Relaxed surfaces of CaSi2B2O8 (P-1)

Miller indices refer to the conventional cell with roughly a = 5.6 Å, b = 5.7 Å, c = 7.0 Å, alpha = 104.4°, beta = 90.9°, gamma = 95.8°. A slab's termination, or an adsorbate's site, needn't be the most stable one. Unless it was free, the lattice is the bulk crystal's, which may come from another functional.

A (100) slab (8 B, 4 Ca, 32 O and 8 Si atoms), relaxed in r2SCAN:
52
Lattice="5.6767 0 0 -1.7141 6.7978 0 0 0 26.3659" pbc="T T F"
O 1.064 0.109 7.405
O 4.28 4.052 7.799
Si -0.622 5.474 8.15
B 1.646 1.096 8.192
O 1.185 2.367 8.167
O 0.814 4.765 8.216
Si -0.202 3.157 8.625
O 4.701 1.726 9.067
O 2.561 0.698 9.16
O -1.234 5.793 9.687
B 3.596 1.468 9.935
Ca 2.143 5.164 9.942
O -0.163 3.692 10.225
O 2.926 2.606 10.55
B -0.688 4.923 10.771
Ca 0.732 1.342 10.873
O 4.128 0.51 11.056
O 0.329 5.678 11.48
O 3.851 4.711 11.76
Si 3.06 3.166 12.131
O 1.532 3.783 12.129
O 4.602 2.353 12.526
B 0.91 4.956 12.568
O 2.377 1.405 12.741
Si 4.015 0.722 12.766
O 0.193 0.207 13.117
O 2.054 5.879 13.248
O -0.13 4.681 13.625
Si 3.909 5.364 13.599
B 1.337 1.13 13.798
O 3.322 3.733 13.84
O 0.716 2.303 14.237
Si 4.864 2.92 14.235
O 4.073 1.375 14.605
O 1.919 0.408 14.886
O 3.796 5.576 15.31
Ca 1.516 4.744 15.493
B 2.935 1.163 15.595
O -0.679 3.48 15.816
O 2.41 2.394 16.141
Ca 0.105 0.922 16.424
B 4.328 4.618 16.431
O 3.482 0.293 16.679
O -0.313 5.388 17.206
O 3.223 4.36 17.298
Si 2.45 2.929 17.741
Si 2.87 0.612 18.216
O 1.434 1.321 18.15
O 1.063 3.719 18.199
B 0.602 4.99 18.174
O 3.644 2.034 18.567
O 1.184 5.977 18.96

A (1-10) slab (12 B, 6 Ca, 48 O and 12 Si atoms), relaxed in r2SCAN:
78
Lattice="7.0106 0 0 1.4782 7.447 0 0 0 26.2753" pbc="T T F"
O 1.455 2.124 7.39
B 1.902 0.825 7.723
B 2.152 3.293 7.756
O 5.857 3.761 7.831
O 6.646 6.229 7.809
O 3.228 0.576 7.939
Ca 5.888 1.383 7.921
O 1.521 4.509 7.856
O 2.384 7.382 7.993
O 3.438 3.135 8.13
O 4.039 5.641 8.231
Si 7.014 4.71 8.585
Si 5.393 6.695 8.818
Si 4.573 4.118 8.987
Si 2.719 6.166 9.242
O 4.776 0.291 9.823
O 5.74 5.27 9.762
O 7.434 3.58 9.894
O 6.895 1.287 10.005
O 5.078 2.84 9.977
O 8.225 6.297 9.967
O 3.221 4.623 10.137
O 3.736 7.132 10.214
Ca 2.862 2.017 10.302
B 6.096 0.158 10.41
B 6.46 2.613 10.424
B 3.282 4.574 11.69
B 3.718 6.98 11.699
O 6.027 0.129 11.945
Ca 7.299 5.044 11.905
O 6.515 2.601 11.961
O 2.312 3.534 12.106
O 2.864 5.909 12.12
O 1.64 0.966 12.229
O 4.596 4.309 12.191
O 5.011 6.861 12.236
O 4.013 1.855 12.382
Si 7.113 1.097 12.961
Si 5.183 3.056 13.087
Si 4.513 0.344 13.189
Si 2.583 2.304 13.314
O 5.683 1.545 13.893
O 1.046 2.435 14.046
O 6.163 3.987 14.039
O 6.579 6.538 14.084
O 1.3 4.939 14.155
O 1.852 7.314 14.169
O 3.181 0.799 14.314
O 3.669 3.272 14.331
Ca 3.875 5.803 14.371
B 7.456 3.868 14.576
B 7.892 6.273 14.585
B 3.236 0.788 15.851
B 3.6 3.242 15.865
Ca 6.834 1.383 15.973
O 7.438 3.715 16.061
O 7.954 6.225 16.139
O 4.618 0.56 16.299
O 2.801 2.113 16.27
O 2.949 4.551 16.308
O 3.74 7.267 16.381
O 4.92 3.109 16.452
O 5.435 5.578 16.514
Si 1.445 4.682 17.033
Si 6.602 6.729 17.289
Si 5.781 4.153 17.458
Si 4.16 6.137 17.691
O 7.135 5.207 18.045
O 6.258 0.266 18.145
O 6.468 2.824 18.336
O 1.779 3.465 18.282
Ca 3.808 2.017 18.355
O 2.642 6.339 18.419
O 5.317 7.086 18.444
B 0.533 0.107 18.52
O 4.528 4.618 18.466
B 0.784 2.576 18.553
O 1.23 1.276 18.885

A (2-10) slab (16 B, 8 Ca, 64 O and 16 Si atoms), relaxed in r2SCAN with the first 42 atoms held:
104
Lattice="7.0106 0 0 2.8661 11.8157 0 0 0 26.7328" pbc="T T F"
Si 4.513 2.539 11.26
O 3.647 5.66 11.304
O 8.063 4.776 11.355
B 7.45 6.319 11.376
O 5.678 3.897 11.534
O 5.986 10.752 11.585
O 3.695 9.993 11.742
O 7.897 9.072 11.966
O 3.187 3.328 12.151
O 7.389 2.407 12.375
O 5.098 1.648 12.532
O 5.406 8.503 12.583
B 3.634 6.081 12.741
O 7.437 6.74 12.813
O 3.021 7.624 12.762
Si 6.571 9.861 12.857
Ca 2.402 1.003 12.967
B 6.401 1.604 13.135
O 6.839 0.199 13.225
O 4.92 6.163 13.306
Si 3.965 9.22 13.271
O 7.552 11.08 13.427
O 2.767 5.229 13.508
Si 8.507 8.023 13.462
B 3.204 3.823 13.598
Ca 7.204 4.424 13.766
Si 5.901 7.382 13.876
O 5.035 10.503 13.92
O 2.44 9.619 13.971
B 8.838 11.162 13.991
O 7.066 8.74 14.15
O 4.508 3.779 14.2
O 2.217 3.021 14.358
O 6.419 2.1 14.581
O 4.575 8.171 14.767
O 1.766 7.25 14.991
O 6.486 6.491 15.148
O 3.927 1.531 15.199
O 1.543 0.652 15.377
B 5.022 10.924 15.357
O 8.825 11.584 15.429
Si 5.093 2.888 15.473
O 2.753 9.43 7.29
O 7.532 8.003 7.483
B 3.597 8.382 7.561
O 3.043 7.11 7.772
O 4.928 8.567 7.768
Si 8.304 9.254 8.027
O 7.08 10.41 8.073
Ca 7.29 6.167 8.538
B 3.373 6.016 8.562
Si 5.861 9.528 8.725
O 4.682 5.909 8.932
O 2.369 5.248 9.092
O 6.544 4.16 9.39
O 4.687 10.256 9.57
O 8.765 9.272 9.659
O 6.486 8.613 9.944
O 3.989 3.684 9.971
O 1.571 2.711 10.136
Si 5.268 4.911 10.215
O 5.897 1.879 10.275
B 2.12 1.441 10.411
B 7.842 8.529 10.522
O 8.283 7.156 10.586
Ca 4.207 7.913 10.574
O 3.439 1.335 10.665
Si 6.984 3.08 10.729
Si 2.579 4.391 10.675
O 1.319 0.377 10.754
O 6.136 6.239 10.823
B 4.702 10.769 10.927
Ca 8.75 11.524 11.063
Ca 3.722 5.72 15.67
B 7.77 6.474 15.806
O 6.336 11.005 15.91
Si 2.622 2.348 16.004
O 1.276 5.051 15.979
Si 7.027 1.037 16.058
O 6.167 4.093 16.068
O 4.189 10.088 16.146
B 4.63 8.715 16.211
Ca 8.265 9.33 16.159
B 7.486 3.986 16.322
Si 4.338 0.517 16.517
O 3.708 3.549 16.458
O 1.024 2.717 16.597
O 5.617 1.743 16.762
O 5.986 8.63 16.788
O 3.707 7.971 17.074
O 7.785 6.987 17.163
O 3.062 1.268 17.343
O 0.227 0.179 17.64
O 7.79 11.334 17.8
Si 6.611 7.715 18.008
Ca 5.182 11.076 18.194
B 9.099 11.227 18.171
O 5.392 6.833 18.66
Si 4.168 7.989 18.706
O 7.544 8.677 18.965
O 9.429 10.134 18.961
B 8.875 8.861 19.172
O 4.94 9.24 19.25
O 2.708 7.813 19.443
